Relaxed structures: RbWN2F

The amount of C in RbWN2F was varied, by putting it in place of one N atom in cells of 30, 20 and 10 atoms. In each cell the atoms and the lattice relaxed.

RbWN2F (P4/mmm), relaxed in PBEsol (Quantum ESPRESSO):
{"group": "P4/mmm", "cell": {"a": 3.952, "c": 4.299}, "sites": [["F", "1b", 0, 0, 0.5], ["N", "2f", 0, 0.5, 0], ["Rb", "1d", 0.5, 0.5, 0.5], ["W", "1a", 0, 0, 0]]}

RbWN2F (P4/mmm), relaxed in LDA (VASP):
{"group": "P4/mmm", "cell": {"a": 3.943, "c": 4.226}, "sites": [["F", "1b", 0, 0, 0.5], ["N", "2f", 0, 0.5, 0], ["Rb", "1d", 0.5, 0.5, 0.5], ["W", "1a", 0, 0, 0]]}

RbWN2F (P4/mmm), relaxed in PBE (CP2K):
{"group": "P4/mmm", "cell": {"a": 3.97, "c": 4.441}, "sites": [["F", "1b", 0, 0, 0.5], ["N", "2f", 0, 0.5, 0], ["Rb", "1d", 0.5, 0.5, 0.5], ["W", "1a", 0, 0, 0]]}

C substituting for N in RbWN2F (P4/mmm), 25% C, relaxed in r2SCAN (VASP):
10
Lattice="-3.9459 4.0505 0 -3.9459 -4.0505 0 3.9459 0 4.4081" pbc="T T T"
C -3.946 -2.025 0
N -5.919 0 0
N -1.973 0 0
W -3.946 0.06 0
N -3.946 2.025 0
W -3.946 3.99 0
Rb -1.973 -2.025 2.204
F -3.946 0 2.204
F 0 0 2.204
Rb -1.973 2.025 2.204

C substituting for N in RbWN2F (P4/mmm), 25% C, relaxed in PBEsol (Quantum ESPRESSO):
10
Lattice="-3.9377 4.0417 0 -3.9377 -4.0417 0 3.9377 0 4.3232" pbc="T T T"
C -3.938 -2.021 0
N -5.906 0 0
N -1.969 0 0
W -3.938 0.058 0
N -3.938 2.021 0
W -3.938 3.984 0
Rb -1.969 -2.021 2.162
F -3.938 0 2.162
F 0 0 2.162
Rb -1.969 2.021 2.162

C substituting for N in RbWN2F (P4/mmm), 25% C, relaxed in LDA (VASP):
10
Lattice="-3.9299 4.0294 0 -3.9299 -4.0294 0 3.9299 0 4.252" pbc="T T T"
C -3.93 -2.015 0
N -5.895 0 0
N -1.965 0 0
W -3.93 0.054 0
N -3.93 2.015 0
W -3.93 3.975 0
Rb -1.965 -2.015 2.126
F -3.93 0 2.126
F 0 0 2.126
Rb -1.965 2.015 2.126

C substituting for N in RbWN2F (P4/mmm), 25% C, relaxed in PBE (CP2K):
10
Lattice="-3.9561 4.0619 0 -3.9561 -4.0619 0 3.9561 0 4.4692" pbc="T T T"
C -3.956 -2.031 0
N -5.934 0 0
N -1.978 0 0
W -3.956 0.06 0
N -3.956 2.031 0
W -3.956 4.001 0
Rb -1.978 -2.031 2.235
F -3.956 0 2.235
F 0 0 2.235
Rb -1.978 2.031 2.235
